Relaxed crystal structures

RbK5O2Cl2 (Amm2), relaxed in r2SCAN+rVV10:
{"group": "Amm2", "cell": {"a": 5.218, "b": 10.283, "c": 9.99}, "sites": [["Rb", "2a", 0, 0, 0], ["K", "2a", 0, 0, 0.3762], ["K", "4d", 0, 0.1869, 0.6989], ["K", "4e", 0.5, 0.2429, 0.4486], ["O", "4d", 0, 0.2394, 0.4478], ["Cl", "2b", 0.5, 0, 0.2002], ["Cl", "2b", 0.5, 0, 0.7247]]}

Pb2SiO3Cl2 (I4/m), relaxed in r2SCAN+rVV10:
{"group": "I4/m", "cell": {"a": 11.241, "c": 9.522}, "sites": [["Pb", "16i", 0.0852, 0.2502, 0.2799], ["Si", "8h", 0.1792, 0.0964, 0], ["O", "8h", 0.0486, 0.1621, 0], ["O", "16i", 0.2426, 0.1302, 0.1464], ["Cl", "4e", 0, 0, 0.2995], ["Cl", "4d", 0, 0.5, 0.25], ["Cl", "8h", 0.2528, 0.107, 0.5]]}

Pb3Al2O5Cl2 (I213), relaxed in r2SCAN+rVV10:
{"group": "I2_13", "cell": {"a": 9.444}, "sites": [["Pb", "12b", 0.4144, 0, 0.25], ["Al", "8a", 0.1002, 0.1002, 0.1002], ["O", "12b", 0.1491, 0, 0.25], ["O", "8a", 0.9935, 0.9935, 0.9935], ["Cl", "8a", 0.3062, 0.3062, 0.3062]]}
